Relaxed crystal structures

Fe3VO6 (R3), relaxed in r2SCAN:
{"group": "R3", "cell": {"a": 5.017, "c": 13.721}, "sites": [["V", "3a", 0, 0, 0.149], ["Fe", "3a", 0, 0, 0.3585], ["Fe", "3a", 0, 0, 0.6435], ["Fe", "3a", 0, 0, 0.8538], ["O", "9b", 0.3051, 0.0008, 0.2476], ["O", "9b", 0.6861, -0.0098, 0.7501]]}
